Relaxed structures from a DFT study of C2H4 adsorbed on Si-terminated hexagonal MoSi2(10-11)

They can include metastable forms and reference structures, such as a clean host or a free molecule. Learned potentials proposed many of the starting structures, and made any amorphous part.

A slab (C2H4Mo18Si42), relaxed in rev-vdW-DF2 with the first 27 atoms held:
66
Lattice="10.3614 0 0 -1.1248 10.3002 0 0 0 22.5" pbc="T T F"
Si 4.466 0.665 6
Si 9.451 2.389 6.018
Si 7.545 4.098 6
Si 2.169 5.822 6.018
Si 0.262 7.532 6
Si 5.248 9.255 6.018
Si 1.502 1.751 6.596
Si 4.58 5.184 6.596
Si 7.659 8.617 6.596
Si 7.383 1.099 7.139
Mo 5.476 2.832 7.148
Si 0.1 4.532 7.139
Mo 8.555 6.265 7.148
Si 3.179 7.965 7.139
Mo 1.273 9.699 7.148
Mo 9.818 0.487 7.717
Mo 2.536 3.92 7.717
Mo 5.614 7.354 7.717
Si 3.408 1.566 8.296
Mo 8.417 3.292 8.287
Si 6.487 4.999 8.296
Mo 1.134 6.726 8.287
Si -0.796 8.433 8.296
Mo 4.213 10.159 8.287
Si 0.491 2.657 8.839
Si 3.57 6.09 8.839
Si 6.649 9.524 8.839
Si 1.385 0.37 9.377
Si 6.365 2.12 9.418
Si 4.463 3.808 9.373
Si 9.433 5.52 9.424
Si 7.545 7.241 9.379
Si 2.163 8.974 9.422
Si 8.763 1.481 10.075
Si 1.485 4.909 10.086
Si 4.562 8.338 10.067
Mo 2.338 2.557 10.48
Mo 5.41 5.988 10.48
Si 0.088 7.684 10.514
Si 4.265 0.847 10.573
Si 7.354 4.264 10.591
Mo 8.493 9.407 10.589
Mo 6.662 0.212 11.133
Mo 9.788 3.619 11.209
Mo 2.505 7.057 11.182
Mo 5.262 3.055 11.604
Mo 8.34 6.46 11.603
Mo 1.071 9.898 11.602
Si 0.317 1.267 11.816
Si 3.399 4.711 11.832
Si 6.436 8.124 11.804
Si 0.362 5.893 12.236
Si 3.476 9.291 12.21
Si 7.641 2.391 12.259
Si 8.609 0.135 12.762
Si 3.25 1.721 12.813
Si 1.491 3.429 12.829
Si 6.302 5.161 12.823
Si 4.59 6.885 12.843
Si -0.755 8.418 12.792
C 7.756 9.718 14.514
C 9.123 9.021 14.565
H 6.938 9.002 14.699
H -0.448 9.712 14.895
H 9.125 8.151 15.241
H 8.79 0.225 15.26

A slab (C2H4Mo18Si42), relaxed in rev-vdW-DF2 with the first 27 atoms held:
66
Lattice="10.3614 0 0 -1.1248 10.3002 0 0 0 22.5" pbc="T T F"
Si 4.466 0.665 6
Si 9.451 2.389 6.018
Si 7.545 4.098 6
Si 2.169 5.822 6.018
Si 0.262 7.532 6
Si 5.248 9.255 6.018
Si 1.502 1.751 6.596
Si 4.58 5.184 6.596
Si 7.659 8.617 6.596
Si 7.383 1.099 7.139
Mo 5.476 2.832 7.148
Si 0.1 4.532 7.139
Mo 8.555 6.265 7.148
Si 3.179 7.965 7.139
Mo 1.273 9.699 7.148
Mo 9.818 0.487 7.717
Mo 2.536 3.92 7.717
Mo 5.614 7.354 7.717
Si 3.408 1.566 8.296
Mo 8.417 3.292 8.287
Si 6.487 4.999 8.296
Mo 1.134 6.726 8.287
Si -0.796 8.433 8.296
Mo 4.213 10.159 8.287
Si 0.491 2.657 8.839
Si 3.57 6.09 8.839
Si 6.649 9.524 8.839
Si 1.387 0.374 9.36
Si 6.353 2.107 9.418
Si 4.467 3.806 9.377
Si 9.45 5.538 9.431
Si 7.554 7.234 9.365
Si 2.146 8.97 9.436
Si 8.76 1.479 10.068
Si 1.493 4.912 10.088
Si 4.537 8.359 10.107
Mo 2.35 2.551 10.472
Mo 5.42 6.004 10.493
Mo 8.496 9.425 10.47
Si 4.271 0.784 10.637
Si 7.353 4.274 10.591
Si 0.079 7.709 10.585
Mo 6.723 0.201 11.131
Mo 9.787 3.631 11.188
Mo 2.522 7.038 11.206
Mo 5.265 3.028 11.609
Mo 8.339 6.483 11.62
Mo 1.019 9.934 11.581
Si 6.503 8.184 11.727
Si 0.289 1.279 11.8
Si 3.39 4.671 11.855
Si 7.673 2.396 12.216
Si 0.386 5.86 12.245
Si 3.319 9.245 12.398
Si 3.196 1.706 12.812
Si 1.462 3.414 12.823
Si 6.343 5.088 12.822
Si 4.531 6.802 12.806
Si 9.39 8.595 12.826
Si 7.633 10.297 12.818
C 3.932 9.168 14.23
C 4.631 7.817 14.452
H 4.589 10.021 14.452
H 5.681 7.908 14.768
H 3.027 9.26 14.852
H 4.106 7.201 15.199

A slab (C2H4Mo18Si42), relaxed in rev-vdW-DF2 with the first 27 atoms held:
66
Lattice="10.3614 0 0 -1.1248 10.3002 0 0 0 22.5" pbc="T T F"
Si 4.466 0.665 6
Si 9.451 2.389 6.018
Si 7.545 4.098 6
Si 2.169 5.822 6.018
Si 0.262 7.532 6
Si 5.248 9.255 6.018
Si 1.502 1.751 6.596
Si 4.58 5.184 6.596
Si 7.659 8.617 6.596
Si 7.383 1.099 7.139
Mo 5.476 2.832 7.148
Si 0.1 4.532 7.139
Mo 8.555 6.265 7.148
Si 3.179 7.965 7.139
Mo 1.273 9.699 7.148
Mo 9.818 0.487 7.717
Mo 2.536 3.92 7.717
Mo 5.614 7.354 7.717
Si 3.408 1.566 8.296
Mo 8.417 3.292 8.287
Si 6.487 4.999 8.296
Mo 1.134 6.726 8.287
Si -0.796 8.433 8.296
Mo 4.213 10.159 8.287
Si 0.491 2.657 8.839
Si 3.57 6.09 8.839
Si 6.649 9.524 8.839
Si 1.384 0.374 9.373
Si 6.354 2.087 9.424
Si 4.467 3.807 9.379
Si 9.446 5.541 9.421
Si 7.543 7.237 9.377
Si 2.161 8.986 9.418
Si 8.768 1.475 10.086
Si 1.483 4.905 10.067
Si 4.559 8.347 10.075
Mo 2.331 2.554 10.48
Si 7.37 4.25 10.513
Mo 8.495 9.424 10.48
Si 4.276 0.83 10.591
Mo 5.415 5.973 10.589
Si 0.062 7.714 10.573
Mo 2.458 7.078 11.133
Mo 6.71 0.185 11.209
Mo 9.787 3.624 11.182
Mo 5.261 3.027 11.604
Mo 8.355 6.465 11.601
Mo 1.059 9.921 11.604
Si 0.32 1.278 11.833
Si 3.356 4.69 11.803
Si 6.476 8.134 11.816
Si 7.644 2.46 12.236
Si 0.397 5.857 12.21
Si 3.437 9.257 12.26
Si 3.222 1.727 12.823
Si 1.51 3.451 12.843
Si 6.528 4.985 12.791
Si 4.405 6.999 12.762
Si 9.408 8.588 12.812
Si 7.65 10.298 12.829
C 4.679 6.283 14.514
C 6.048 5.59 14.565
H 3.864 5.564 14.698
H 6.836 6.285 14.891
H 6.054 4.722 15.243
H 4.585 7.089 15.26

A slab (C2H4Mo18Si42), relaxed in rev-vdW-DF2 with the first 27 atoms held:
66
Lattice="10.3614 0 0 -1.1248 10.3002 0 0 0 22.5" pbc="T T F"
Si 4.466 0.665 6
Si 9.451 2.389 6.018
Si 7.545 4.098 6
Si 2.169 5.822 6.018
Si 0.262 7.532 6
Si 5.248 9.255 6.018
Si 1.502 1.751 6.596
Si 4.58 5.184 6.596
Si 7.659 8.617 6.596
Si 7.383 1.099 7.139
Mo 5.476 2.832 7.148
Si 0.1 4.532 7.139
Mo 8.555 6.265 7.148
Si 3.179 7.965 7.139
Mo 1.273 9.699 7.148
Mo 9.818 0.487 7.717
Mo 2.536 3.92 7.717
Mo 5.614 7.354 7.717
Si 3.408 1.566 8.296
Mo 8.417 3.292 8.287
Si 6.487 4.999 8.296
Mo 1.134 6.726 8.287
Si -0.796 8.433 8.296
Mo 4.213 10.159 8.287
Si 0.491 2.657 8.839
Si 3.57 6.09 8.839
Si 6.649 9.524 8.839
Si 1.387 0.367 9.374
Si 6.365 2.106 9.422
Si 4.472 3.805 9.365
Si 9.432 5.538 9.435
Si 7.544 7.24 9.365
Si 2.148 8.969 9.42
Si 8.771 1.47 10.075
Si 1.498 4.902 10.055
Si 4.563 8.353 10.07
Mo 2.34 2.551 10.477
Mo 5.426 5.995 10.479
Mo 8.501 9.407 10.502
Si 4.278 0.84 10.578
Si 7.364 4.28 10.581
Si 0.068 7.658 10.669
Mo 2.53 7.071 11.131
Mo 6.703 0.216 11.175
Mo 9.792 3.618 11.175
Mo 5.251 3.058 11.603
Mo 8.286 6.476 11.622
Mo 1.062 9.922 11.614
Si 0.301 1.277 11.822
Si 3.361 4.714 11.828
Si 6.435 8.171 11.814
Si 7.671 2.442 12.226
Si 3.467 9.277 12.212
Si 0.445 5.731 12.311
Si 8.721 0.048 12.839
Si 3.246 1.726 12.825
Si 1.511 3.405 12.829
Si 6.218 5.127 12.816
Si 4.589 6.91 12.817
Si -0.904 8.864 12.889
H 8.373 6.497 13.657
C 9.235 7.227 13.909
C 0.168 6.424 14.079
H 1.006 7.037 14.442
H 0.024 5.581 14.776
H 8.817 7.604 14.862
